Relaxed structures from a DFT study of the etch step (*O)2SiF2 + CHF3(g) → (*O)SiF3 + *OCHF2 (CHF3 breaking the Si-O back bond) on α-quartz SiO2(0001) with 9.7 geminal silanols per nm²

They can include metastable forms, forms that only their symmetry keeps from distorting, and reference structures, such as a clean host or a free molecule. Many lattices were held, and may come from another functional. Learned potentials proposed many of the starting structures, and made any amorphous part.

A slab (1 C, 5 F, 27 H, 82 O and 35 Si atoms), relaxed in r2SCAN+rVV10 with the first 56 atoms held:
150
Lattice="12.8783 0 0 -6.4392 11.153 0 0 0 25" pbc="T T F"
O 4.898 0.035 6
H 0.004 0.703 6.009
O 0.299 1.628 6
H 8.283 2.296 6.009
O 8.578 3.221 6
H 3.683 3.89 6.009
O 3.978 4.815 6
H -0.916 5.483 6.009
O -0.621 6.408 6
H 7.363 7.076 6.009
O 7.658 8.001 6
H 2.764 8.669 6.009
O 3.058 9.595 6
H -1.836 10.263 6.009
H 6.634 0.006 6.192
H 2.035 1.599 6.192
H 10.314 3.192 6.192
H 5.714 4.786 6.192
H 1.115 6.379 6.192
H -3.484 7.972 6.192
H 4.794 9.565 6.192
O 7.541 0.274 6.441
O 2.942 1.867 6.441
O -1.658 3.46 6.441
O 6.621 5.053 6.441
O 2.022 6.647 6.441
O -2.578 8.24 6.441
O 5.701 9.833 6.441
Si 4.106 0.968 7.098
Si -0.493 2.562 7.098
Si 7.786 4.155 7.098
Si 3.187 5.748 7.098
Si -1.413 7.341 7.098
Si 6.866 8.935 7.098
Si 2.267 10.528 7.098
O 9.677 0.513 7.697
O 5.077 2.107 7.697
O 0.478 3.7 7.697
O 8.757 5.293 7.697
O 4.157 6.887 7.697
O -0.442 8.48 7.697
O -5.042 10.073 7.697
O -0.869 1.538 8.291
O 7.41 3.131 8.291
O 2.81 4.724 8.291
O -1.789 6.317 8.291
O 6.49 7.911 8.291
O 1.891 9.504 8.291
O -2.709 11.097 8.291
Si 10.744 0.739 8.89
Si 6.144 2.333 8.89
Si 1.545 3.926 8.89
Si -3.054 5.519 8.89
Si 5.225 7.113 8.89
Si 0.625 8.706 8.89
Si -3.974 10.299 8.89
O 6.634 0.913 9.471
O 2.038 2.52 9.508
O 10.305 4.099 9.478
O 5.688 5.689 9.484
O 1.094 7.296 9.515
O -3.5 8.882 9.49
O 4.802 10.476 9.478
O 10.039 1.562 10.081
O 5.467 3.159 10.103
O 0.846 4.767 10.083
O 9.149 6.362 10.1
O 4.538 7.943 10.092
O -0.067 9.546 10.09
O -4.642 11.14 10.101
Si 1.749 1.48 10.713
Si 9.988 3.057 10.674
Si 5.411 4.657 10.698
Si 0.812 6.249 10.717
Si -3.77 7.856 10.709
Si 4.488 9.442 10.678
Si -0.099 11.043 10.686
O 4.888 0.139 11.345
O 0.278 1.693 11.348
O 8.514 3.282 11.287
O 3.021 9.673 11.304
O 3.949 4.842 11.36
O -0.634 6.474 11.408
O 7.661 8.09 11.395
O 7.458 0.113 11.83
O -1.784 3.261 11.83
O 6.541 4.911 11.826
O -2.634 8.106 11.838
O 5.597 9.653 11.836
O 2.865 1.695 11.873
O 1.946 6.45 11.854
Si 7.852 4.202 12.44
Si 2.343 10.594 12.45
Si 4.192 1.026 12.504
Si -0.461 2.603 12.466
Si 3.237 5.735 12.506
Si -1.351 7.403 12.522
Si 6.892 8.981 12.505
O 9.834 0.552 12.943
O 0.548 3.767 12.942
O 8.948 5.282 12.93
O 4.295 6.826 13.035
O -4.98 10.132 13.046
O 5.227 2.101 13.097
O -0.301 8.496 13.076
O 3.757 0.058 13.743
O 7.446 3.346 13.74
O 1.956 9.695 13.736
O -0.848 1.734 13.774
O 2.788 4.843 13.782
O -1.846 6.578 13.822
O 6.474 8.095 13.789
Si -3.962 10.408 14.245
Si 10.761 0.84 14.253
Si 6.248 2.427 14.333
Si 1.464 4.046 14.251
Si -3.053 5.588 14.263
Si 5.219 7.21 14.306
Si 0.735 8.801 14.288
O 7.047 1.143 14.907
O -2.28 4.335 14.921
O 1.454 7.513 14.944
F -3.448 9.044 14.886
O 4.978 10.696 14.923
O 1.999 2.696 14.965
O 5.859 5.894 15.023
H 10.207 3.451 15.113
H 1.021 6.646 15.125
H 6.65 0.295 15.192
H 6.818 5.933 15.196
H 4.535 9.859 15.151
H 8.91 1.564 15.273
O 9.866 1.768 15.266
H 1.36 2.048 15.281
H -0.371 4.82 15.252
O 0.588 5.006 15.25
O 8.815 6.287 15.345
H 3.343 7.865 15.311
O 4.296 8.08 15.328
H 5.373 4.15 15.425
H -4.046 7.251 15.373
O -0.018 9.742 15.397
F -4.706 11.149 15.418
O 5.458 3.183 15.518
H -0.85 9.468 15.793
H 3.729 1.987 16.623
F 4.308 0.06 16.727
C 3.864 1.189 17.354
F 2.721 0.875 17.972
F 4.77 1.513 18.276

A slab (1 C, 5 F, 27 H, 82 O and 35 Si atoms), relaxed in r2SCAN+rVV10 with the first 56 atoms held:
150
Lattice="12.8783 0 0 -6.4392 11.153 0 0 0 25" pbc="T T F"
O 4.898 0.035 6
H 0.004 0.703 6.009
O 0.299 1.628 6
H 8.283 2.296 6.009
O 8.578 3.221 6
H 3.683 3.89 6.009
O 3.978 4.815 6
H -0.916 5.483 6.009
O -0.621 6.408 6
H 7.363 7.076 6.009
O 7.658 8.001 6
H 2.764 8.669 6.009
O 3.058 9.595 6
H -1.836 10.263 6.009
H 6.634 0.006 6.192
H 2.035 1.599 6.192
H 10.314 3.192 6.192
H 5.714 4.786 6.192
H 1.115 6.379 6.192
H -3.484 7.972 6.192
H 4.794 9.565 6.192
O 7.541 0.274 6.441
O 2.942 1.867 6.441
O -1.658 3.46 6.441
O 6.621 5.053 6.441
O 2.022 6.647 6.441
O -2.578 8.24 6.441
O 5.701 9.833 6.441
Si 4.106 0.968 7.098
Si -0.493 2.562 7.098
Si 7.786 4.155 7.098
Si 3.187 5.748 7.098
Si -1.413 7.341 7.098
Si 6.866 8.935 7.098
Si 2.267 10.528 7.098
O 9.677 0.513 7.697
O 5.077 2.107 7.697
O 0.478 3.7 7.697
O 8.757 5.293 7.697
O 4.157 6.887 7.697
O -0.442 8.48 7.697
O -5.042 10.073 7.697
O -0.869 1.538 8.291
O 7.41 3.131 8.291
O 2.81 4.724 8.291
O -1.789 6.317 8.291
O 6.49 7.911 8.291
O 1.891 9.504 8.291
O -2.709 11.097 8.291
Si 10.744 0.739 8.89
Si 6.144 2.333 8.89
Si 1.545 3.926 8.89
Si -3.054 5.519 8.89
Si 5.225 7.113 8.89
Si 0.625 8.706 8.89
Si -3.974 10.299 8.89
O 4.819 10.472 9.437
O 6.618 0.906 9.461
O 2.072 2.532 9.508
O 10.295 4.09 9.468
O 5.672 5.681 9.478
O 1.081 7.295 9.532
O -3.506 8.885 9.511
O 10.003 1.546 10.068
O 5.489 3.163 10.114
O 0.789 4.751 10.051
O 9.155 6.363 10.104
O 4.598 7.955 10.12
O -0.076 9.546 10.086
O -4.608 11.149 10.114
Si 1.784 1.493 10.713
Si 9.975 3.044 10.658
Si 5.424 4.665 10.71
Si 0.745 6.223 10.702
Si -3.77 7.853 10.732
Si 4.557 9.47 10.671
Si -0.082 11.04 10.684
O 0.312 1.7 11.328
O 8.517 3.308 11.299
O 3.096 9.68 11.311
O 4.927 0.146 11.399
O 3.962 4.827 11.38
O -0.702 6.464 11.378
O 7.651 8.077 11.403
O 7.508 0.119 11.784
O -1.786 3.202 11.796
O 6.573 4.965 11.817
O 5.716 9.784 11.766
O 2.903 1.723 11.876
O 1.848 6.334 11.869
O -2.653 8.09 11.883
Si -0.464 2.575 12.448
Si 7.895 4.27 12.438
Si 2.381 10.604 12.429
Si 4.28 1.143 12.483
Si 3.15 5.647 12.512
Si -1.362 7.377 12.546
Si 6.859 8.942 12.517
O 9.852 0.576 12.931
O 0.502 3.774 12.91
O 5.313 2.273 12.989
O 9.006 5.317 12.968
O 4.06 6.83 13.074
O -0.284 8.462 13.07
O -4.921 9.81 13.386
O -0.774 1.627 13.727
O 6.177 8.055 13.667
O 1.975 9.704 13.7
O 3.952 0.263 13.843
O 7.479 3.482 13.778
O 2.756 4.703 13.776
O -1.802 6.535 13.857
Si 10.817 0.767 14.227
Si 6.307 2.495 14.289
Si 1.335 4.098 14.255
Si -2.866 5.374 14.259
Si 4.998 7.197 14.325
Si 0.733 8.85 14.275
O -1.937 4.066 14.509
F 8.472 7.55 14.465
Si -4.388 9.121 14.743
O 7.121 1.188 14.77
H 6.582 5.691 14.803
O 5.014 10.581 14.826
C 3.579 0.812 15.02
H 10.524 3.304 14.972
O 5.668 5.886 15.041
O 1.455 7.618 15.023
H 6.729 0.345 15.088
H 3.484 1.893 15.05
H 0.933 2.072 15.092
O 0.559 5.225 15.147
F -2.86 9.236 15.127
O 1.581 2.783 15.152
H -0.385 5 15.24
H 1.024 6.734 15.153
H 4.532 9.811 15.181
H 9.015 1.568 15.269
O 9.985 1.676 15.305
O -0.035 9.836 15.324
F 2.345 0.278 15.37
H 5.26 4.087 15.448
H 3.178 7.891 15.383
O 4.15 8.041 15.415
O 5.463 3.137 15.502
H -0.982 9.726 15.468
O 9.275 5.498 15.698
H 8.745 6.272 15.894
F 4.425 0.419 16.004
F -5.275 9.293 16.019

A slab (1 C, 5 F, 27 H, 82 O and 35 Si atoms), relaxed in r2SCAN+rVV10 with the first 56 atoms held:
150
Lattice="12.8783 0 0 -6.4392 11.153 0 0 0 25" pbc="T T F"
O 4.898 0.035 6
H 0.004 0.703 6.009
O 0.299 1.628 6
H 8.283 2.296 6.009
O 8.578 3.221 6
H 3.683 3.89 6.009
O 3.978 4.815 6
H -0.916 5.483 6.009
O -0.621 6.408 6
H 7.363 7.076 6.009
O 7.658 8.001 6
H 2.764 8.669 6.009
O 3.058 9.595 6
H -1.836 10.263 6.009
H 6.634 0.006 6.192
H 2.035 1.599 6.192
H 10.314 3.192 6.192
H 5.714 4.786 6.192
H 1.115 6.379 6.192
H -3.484 7.972 6.192
H 4.794 9.565 6.192
O 7.541 0.274 6.441
O 2.942 1.867 6.441
O -1.658 3.46 6.441
O 6.621 5.053 6.441
O 2.022 6.647 6.441
O -2.578 8.24 6.441
O 5.701 9.833 6.441
Si 4.106 0.968 7.098
Si -0.493 2.562 7.098
Si 7.786 4.155 7.098
Si 3.187 5.748 7.098
Si -1.413 7.341 7.098
Si 6.866 8.935 7.098
Si 2.267 10.528 7.098
O 9.677 0.513 7.697
O 5.077 2.107 7.697
O 0.478 3.7 7.697
O 8.757 5.293 7.697
O 4.157 6.887 7.697
O -0.442 8.48 7.697
O -5.042 10.073 7.697
O -0.869 1.538 8.291
O 7.41 3.131 8.291
O 2.81 4.724 8.291
O -1.789 6.317 8.291
O 6.49 7.911 8.291
O 1.891 9.504 8.291
O -2.709 11.097 8.291
Si 10.744 0.739 8.89
Si 6.144 2.333 8.89
Si 1.545 3.926 8.89
Si -3.054 5.519 8.89
Si 5.225 7.113 8.89
Si 0.625 8.706 8.89
Si -3.974 10.299 8.89
O 6.636 0.91 9.467
O 2.031 2.51 9.49
O 10.298 4.103 9.494
O 5.703 5.691 9.477
O 1.085 7.286 9.496
O -3.501 8.88 9.483
O 4.787 10.472 9.478
O 10.054 1.571 10.088
O 5.474 3.161 10.102
O 0.854 4.759 10.091
O 9.142 6.365 10.094
O 4.543 7.945 10.095
O -0.063 9.539 10.089
O -4.648 11.132 10.098
Si 1.736 1.475 10.696
Si 10.015 3.063 10.702
Si 5.434 4.662 10.694
Si 0.811 6.249 10.707
Si -3.77 7.858 10.706
Si 4.496 9.444 10.69
Si -0.101 11.037 10.676
O 4.871 0.117 11.309
O 0.272 1.678 11.338
O 3.97 4.859 11.348
O 3.033 9.668 11.336
O 8.556 3.276 11.361
O -0.634 6.455 11.404
O 7.668 8.101 11.401
O 7.447 0.107 11.83
O 2.856 1.696 11.849
O -1.728 3.279 11.831
O 6.57 4.912 11.816
O 1.96 6.476 11.822
O -2.623 8.105 11.82
O 5.62 9.679 11.829
Si 4.185 1.02 12.455
Si -0.431 2.582 12.484
Si 7.869 4.223 12.482
Si 3.263 5.786 12.468
Si -1.35 7.397 12.512
Si 6.909 9 12.511
Si 2.331 10.594 12.463
O 9.807 0.563 12.964
O 5.235 2.106 13.001
O 0.644 3.677 12.983
O 8.956 5.3 12.985
O 4.327 6.88 12.979
O -0.281 8.497 13.022
O -4.951 10.144 13.056
O 3.782 0.099 13.735
O -0.846 1.691 13.763
O 7.404 3.381 13.782
O 2.824 4.922 13.765
O -1.827 6.602 13.829
O 6.47 8.142 13.8
O 1.926 9.726 13.767
Si -3.913 10.403 14.241
Si 10.745 0.846 14.263
Si 6.172 2.466 14.28
Si 1.549 4.066 14.268
Si -2.999 5.576 14.304
Si 5.235 7.216 14.284
Si 0.696 8.814 14.275
O -2.095 4.323 14.819
F -3.333 9.074 14.864
O 6.931 1.217 14.972
O 2.271 2.809 15.01
O 5.985 5.96 14.966
O 1.423 7.539 14.953
O 4.918 10.694 14.971
H 10.371 3.492 15.139
H 0.997 6.674 15.143
H 4.489 9.827 15.11
H 6.534 0.351 15.19
H -0.339 4.767 15.217
H 5.573 5.1 15.186
H 8.93 1.635 15.312
O 9.889 1.8 15.285
H 4.292 3.153 15.299
O 5.247 3.34 15.309
O 0.622 4.97 15.262
H 7.993 6.192 15.338
H 3.335 7.849 15.284
O 4.285 8.073 15.305
O -0.149 9.728 15.348
F 1.814 -0.001 15.434
O 8.951 6.157 15.483
H -1.045 9.431 15.544
H 1.733 2.236 15.572
F 0.03 1.958 16.719
H 6.088 11.152 16.944
C -0.094 0.876 17.538
F 1.073 0.725 18.175
F 11.842 1.16 18.437

A slab (1 C, 5 F, 27 H, 82 O and 35 Si atoms), relaxed in r2SCAN+rVV10 with the first 56 atoms held:
150
Lattice="12.8783 0 0 -6.4392 11.153 0 0 0 25" pbc="T T F"
O 4.898 0.035 6
H 0.004 0.703 6.009
O 0.299 1.628 6
H 8.283 2.296 6.009
O 8.578 3.221 6
H 3.683 3.89 6.009
O 3.978 4.815 6
H -0.916 5.483 6.009
O -0.621 6.408 6
H 7.363 7.076 6.009
O 7.658 8.001 6
H 2.764 8.669 6.009
O 3.058 9.595 6
H -1.836 10.263 6.009
H 6.634 0.006 6.192
H 2.035 1.599 6.192
H 10.314 3.192 6.192
H 5.714 4.786 6.192
H 1.115 6.379 6.192
H -3.484 7.972 6.192
H 4.794 9.565 6.192
O 7.541 0.274 6.441
O 2.942 1.867 6.441
O -1.658 3.46 6.441
O 6.621 5.053 6.441
O 2.022 6.647 6.441
O -2.578 8.24 6.441
O 5.701 9.833 6.441
Si 4.106 0.968 7.098
Si -0.493 2.562 7.098
Si 7.786 4.155 7.098
Si 3.187 5.748 7.098
Si -1.413 7.341 7.098
Si 6.866 8.935 7.098
Si 2.267 10.528 7.098
O 9.677 0.513 7.697
O 5.077 2.107 7.697
O 0.478 3.7 7.697
O 8.757 5.293 7.697
O 4.157 6.887 7.697
O -0.442 8.48 7.697
O -5.042 10.073 7.697
O -0.869 1.538 8.291
O 7.41 3.131 8.291
O 2.81 4.724 8.291
O -1.789 6.317 8.291
O 6.49 7.911 8.291
O 1.891 9.504 8.291
O -2.709 11.097 8.291
Si 10.744 0.739 8.89
Si 6.144 2.333 8.89
Si 1.545 3.926 8.89
Si -3.054 5.519 8.89
Si 5.225 7.113 8.89
Si 0.625 8.706 8.89
Si -3.974 10.299 8.89
O 6.634 0.91 9.468
O 2.028 2.51 9.494
O 10.299 4.104 9.494
O 5.7 5.691 9.478
O 1.089 7.287 9.496
O -3.493 8.88 9.479
O 4.788 10.472 9.476
O 10.05 1.572 10.087
O 5.473 3.161 10.102
O 0.853 4.761 10.09
O 9.144 6.365 10.095
O 4.542 7.946 10.094
O -0.064 9.538 10.089
O -4.648 11.13 10.099
Si 1.734 1.473 10.698
Si 10.012 3.063 10.701
Si 5.431 4.662 10.696
Si 0.812 6.25 10.706
Si -3.767 7.86 10.702
Si 4.493 9.444 10.687
Si -0.104 11.036 10.677
O 4.867 0.114 11.309
O 0.269 1.669 11.341
O 3.028 9.67 11.329
O 8.555 3.284 11.361
O 3.968 4.857 11.352
O -0.633 6.461 11.4
O 7.668 8.11 11.386
O 7.443 0.106 11.831
O -1.733 3.272 11.832
O 6.567 4.913 11.818
O 1.958 6.473 11.826
O -2.625 8.107 11.823
O 5.616 9.68 11.827
O 2.854 1.693 11.851
Si 4.181 1.014 12.458
Si -0.436 2.576 12.483
Si 7.867 4.227 12.485
Si 3.261 5.784 12.474
Si -1.349 7.4 12.511
Si 6.906 8.997 12.502
Si 2.329 10.593 12.46
O 9.807 0.563 12.956
O 5.234 2.097 13.006
O 0.64 3.672 12.977
O 8.948 5.308 12.993
O 4.322 6.876 12.989
O -0.282 8.501 13.026
O -4.96 10.142 13.058
O 3.773 0.092 13.736
O -0.845 1.693 13.773
O 7.405 3.376 13.779
O 2.819 4.919 13.77
O -1.823 6.599 13.825
O 6.475 8.123 13.778
O 1.93 9.721 13.764
Si -3.925 10.401 14.246
Si 10.74 0.843 14.26
Si 6.176 2.458 14.281
Si 1.547 4.054 14.26
Si -2.995 5.576 14.306
Si 5.244 7.209 14.288
Si 0.702 8.809 14.276
O -2.092 4.315 14.802
O 1.425 7.528 14.946
F -3.355 9.08 14.886
O 6.943 1.211 14.969
O 2.282 2.793 14.985
O 5.988 5.952 14.968
O 4.905 10.687 14.965
H 10.365 3.487 15.12
H 0.997 6.665 15.137
H 4.475 9.815 15.076
H 6.547 0.347 15.196
H -0.344 4.756 15.202
H 5.575 5.097 15.201
H 8.926 1.634 15.307
O 9.884 1.801 15.277
H 4.298 3.14 15.299
O 5.252 3.326 15.316
O 0.62 4.946 15.264
H 3.352 7.846 15.295
O 4.3 8.077 15.306
F 1.798 0.037 15.417
H 1.776 2.077 15.385
H 8.026 6.241 15.381
O -0.126 9.725 15.359
O 8.982 6.147 15.507
H -0.996 9.405 15.623
F 7.161 8.586 16.588
H 5.986 10.17 16.956
C 6.606 9.436 17.474
F -5.276 10.034 18.147
F 5.887 8.716 18.343

A slab (1 C, 5 F, 27 H, 82 O and 35 Si atoms), relaxed in r2SCAN+rVV10 with the first 56 atoms held:
150
Lattice="12.8783 0 0 -6.4392 11.153 0 0 0 25" pbc="T T F"
O 4.898 0.035 6
H 0.004 0.703 6.009
O 0.299 1.628 6
H 8.283 2.296 6.009
O 8.578 3.221 6
H 3.683 3.89 6.009
O 3.978 4.815 6
H -0.916 5.483 6.009
O -0.621 6.408 6
H 7.363 7.076 6.009
O 7.658 8.001 6
H 2.764 8.669 6.009
O 3.058 9.595 6
H -1.836 10.263 6.009
H 6.634 0.006 6.192
H 2.035 1.599 6.192
H 10.314 3.192 6.192
H 5.714 4.786 6.192
H 1.115 6.379 6.192
H -3.484 7.972 6.192
H 4.794 9.565 6.192
O 7.541 0.274 6.441
O 2.942 1.867 6.441
O -1.658 3.46 6.441
O 6.621 5.053 6.441
O 2.022 6.647 6.441
O -2.578 8.24 6.441
O 5.701 9.833 6.441
Si 4.106 0.968 7.098
Si -0.493 2.562 7.098
Si 7.786 4.155 7.098
Si 3.187 5.748 7.098
Si -1.413 7.341 7.098
Si 6.866 8.935 7.098
Si 2.267 10.528 7.098
O 9.677 0.513 7.697
O 5.077 2.107 7.697
O 0.478 3.7 7.697
O 8.757 5.293 7.697
O 4.157 6.887 7.697
O -0.442 8.48 7.697
O -5.042 10.073 7.697
O -0.869 1.538 8.291
O 7.41 3.131 8.291
O 2.81 4.724 8.291
O -1.789 6.317 8.291
O 6.49 7.911 8.291
O 1.891 9.504 8.291
O -2.709 11.097 8.291
Si 10.744 0.739 8.89
Si 6.144 2.333 8.89
Si 1.545 3.926 8.89
Si -3.054 5.519 8.89
Si 5.225 7.113 8.89
Si 0.625 8.706 8.89
Si -3.974 10.299 8.89
O 6.64 0.912 9.468
O 2.033 2.513 9.496
O 10.298 4.103 9.495
O 5.701 5.69 9.478
O 1.082 7.284 9.494
O -3.5 8.881 9.486
O 4.793 10.472 9.472
O 10.055 1.571 10.089
O 5.471 3.16 10.102
O 0.852 4.76 10.091
O 9.143 6.365 10.095
O 4.538 7.945 10.091
O -0.059 9.539 10.091
O -4.648 11.132 10.098
Si 1.736 1.474 10.698
Si 10.016 3.063 10.702
Si 5.43 4.661 10.694
Si 0.808 6.251 10.706
Si -3.773 7.858 10.708
Si 4.493 9.445 10.682
Si -0.099 11.037 10.676
O 4.868 0.114 11.298
O 0.27 1.673 11.337
O 3.027 9.68 11.317
O 8.556 3.277 11.361
O 3.968 4.86 11.353
O -0.632 6.461 11.411
O 7.665 8.102 11.401
O 7.441 0.107 11.838
O -1.726 3.279 11.831
O 6.567 4.909 11.816
O 1.959 6.482 11.819
O -2.628 8.103 11.826
O 5.611 9.672 11.826
O 2.855 1.69 11.854
Si 4.18 0.999 12.455
Si -0.431 2.578 12.482
Si 7.865 4.221 12.482
Si 3.263 5.797 12.467
Si -1.353 7.399 12.52
Si 6.9 8.999 12.511
Si 2.335 10.596 12.457
O 9.805 0.57 12.96
O 5.236 2.077 13.013
O 0.654 3.666 12.978
O 8.95 5.298 12.989
O 4.327 6.89 12.975
O -0.293 8.502 13.04
O -4.969 10.151 13.05
O 3.774 0.065 13.721
O -0.842 1.696 13.769
O 7.398 3.375 13.778
O 2.82 4.943 13.771
O -1.832 6.597 13.833
O 6.471 8.136 13.8
O 1.94 9.709 13.751
Si -3.952 10.429 14.249
Si 10.755 0.829 14.261
Si 6.175 2.453 14.282
Si 1.558 4.062 14.259
Si -3 5.567 14.305
Si 5.236 7.213 14.285
Si 0.704 8.816 14.277
O -2.096 4.309 14.81
O 5.991 5.946 14.946
F -3.437 9.114 14.946
O 4.947 10.67 14.92
O 6.94 1.232 15.016
O 2.32 2.821 14.99
O 1.409 7.533 14.962
H 10.368 3.474 15.119
H 0.983 6.666 15.137
H 6.572 0.339 15.189
H 4.278 3.147 15.249
H -0.341 4.748 15.199
H 5.568 5.096 15.174
H 4.506 9.833 15.151
H 8.937 1.617 15.304
O 9.896 1.778 15.287
O 5.237 3.32 15.313
O 0.621 4.946 15.261
H 7.999 6.199 15.341
H 3.337 7.828 15.293
O 4.288 8.041 15.326
F 1.766 0.121 15.373
H 1.842 2.068 15.36
O -0.091 9.768 15.352
O 8.955 6.131 15.496
H -0.956 9.488 15.669
F 4.391 0.635 16.64
H 5.526 2.057 17.489
C 5.081 1.087 17.717
F 6.016 0.177 18.007
F 4.229 1.166 18.741

A slab (1 C, 5 F, 27 H, 82 O and 35 Si atoms), relaxed in r2SCAN+rVV10 with the first 56 atoms held:
150
Lattice="12.8783 0 0 -6.4392 11.153 0 0 0 25" pbc="T T F"
O 4.898 0.035 6
H 0.004 0.703 6.009
O 0.299 1.628 6
H 8.283 2.296 6.009
O 8.578 3.221 6
H 3.683 3.89 6.009
O 3.978 4.815 6
H -0.916 5.483 6.009
O -0.621 6.408 6
H 7.363 7.076 6.009
O 7.658 8.001 6
H 2.764 8.669 6.009
O 3.058 9.595 6
H -1.836 10.263 6.009
H 6.634 0.006 6.192
H 2.035 1.599 6.192
H 10.314 3.192 6.192
H 5.714 4.786 6.192
H 1.115 6.379 6.192
H -3.484 7.972 6.192
H 4.794 9.565 6.192
O 7.541 0.274 6.441
O 2.942 1.867 6.441
O -1.658 3.46 6.441
O 6.621 5.053 6.441
O 2.022 6.647 6.441
O -2.578 8.24 6.441
O 5.701 9.833 6.441
Si 4.106 0.968 7.098
Si -0.493 2.562 7.098
Si 7.786 4.155 7.098
Si 3.187 5.748 7.098
Si -1.413 7.341 7.098
Si 6.866 8.935 7.098
Si 2.267 10.528 7.098
O 9.677 0.513 7.697
O 5.077 2.107 7.697
O 0.478 3.7 7.697
O 8.757 5.293 7.697
O 4.157 6.887 7.697
O -0.442 8.48 7.697
O -5.042 10.073 7.697
O -0.869 1.538 8.291
O 7.41 3.131 8.291
O 2.81 4.724 8.291
O -1.789 6.317 8.291
O 6.49 7.911 8.291
O 1.891 9.504 8.291
O -2.709 11.097 8.291
Si 10.744 0.739 8.89
Si 6.144 2.333 8.89
Si 1.545 3.926 8.89
Si -3.054 5.519 8.89
Si 5.225 7.113 8.89
Si 0.625 8.706 8.89
Si -3.974 10.299 8.89
O 6.631 0.91 9.467
O 2.038 2.519 9.505
O 10.311 4.098 9.471
O 5.688 5.688 9.482
O 1.095 7.295 9.511
O -3.501 8.88 9.486
O 4.799 10.474 9.475
O 10.038 1.562 10.079
O 5.468 3.159 10.102
O 0.846 4.767 10.082
O 9.149 6.362 10.099
O 4.538 7.943 10.091
O -0.069 9.545 10.088
O -4.64 11.14 10.102
Si 1.75 1.481 10.713
Si 9.993 3.059 10.669
Si 5.411 4.657 10.696
Si 0.815 6.25 10.715
Si -3.77 7.857 10.708
Si 4.487 9.442 10.677
Si -0.101 11.043 10.684
O 4.885 0.139 11.343
O 0.28 1.693 11.348
O 8.517 3.292 11.274
O 3.02 9.673 11.305
O 3.949 4.84 11.358
O -0.632 6.476 11.403
O 7.663 8.094 11.395
O 7.456 0.114 11.826
O -1.779 3.263 11.823
O 6.543 4.914 11.823
O 1.951 6.451 11.849
O -2.631 8.108 11.833
O 5.598 9.658 11.831
O 2.866 1.699 11.871
Si 7.858 4.207 12.432
Si 2.341 10.598 12.448
Si 4.193 1.027 12.503
Si -0.46 2.603 12.466
Si 3.239 5.734 12.504
Si -1.348 7.406 12.517
Si 6.892 8.987 12.503
O 9.831 0.559 12.936
O 0.551 3.764 12.943
O 8.951 5.288 12.925
O 4.302 6.821 13.031
O -4.981 10.138 13.046
O 5.232 2.098 13.097
O -0.298 8.5 13.07
O 3.755 0.06 13.741
O 7.459 3.341 13.725
O 1.952 9.705 13.738
O -0.852 1.734 13.772
O 2.786 4.846 13.781
O -1.842 6.583 13.818
O 6.471 8.104 13.788
Si -3.967 10.418 14.247
Si 10.754 0.844 14.25
Si 6.256 2.434 14.326
Si 1.464 4.048 14.254
Si -3.051 5.594 14.259
Si 5.22 7.213 14.305
Si 0.731 8.808 14.286
O 7.05 1.152 14.913
O -2.279 4.339 14.915
O 1.453 7.521 14.943
F -3.45 9.057 14.896
O 4.965 10.696 14.915
O 2.004 2.705 14.973
O 5.874 5.903 15.02
H 10.205 3.457 15.113
H 1.019 6.655 15.128
H 6.646 0.309 15.202
O 0.586 5.013 15.248
H 6.832 5.954 15.197
H 4.52 9.863 15.153
H 8.904 1.57 15.274
O 9.86 1.775 15.261
H 1.376 2.058 15.312
H -0.373 4.824 15.253
O 8.818 6.296 15.338
H 3.338 7.857 15.309
O 4.29 8.076 15.324
F 1.726 0.006 15.417
H 5.411 4.181 15.407
H -4.031 7.26 15.376
O -0.033 9.743 15.394
O 5.473 3.212 15.501
H -0.881 9.473 15.758
F 4.323 0.23 16.694
H 3.804 2.174 16.674
C 3.897 1.338 17.367
F 2.729 1.032 17.944
F 4.791 1.586 18.326
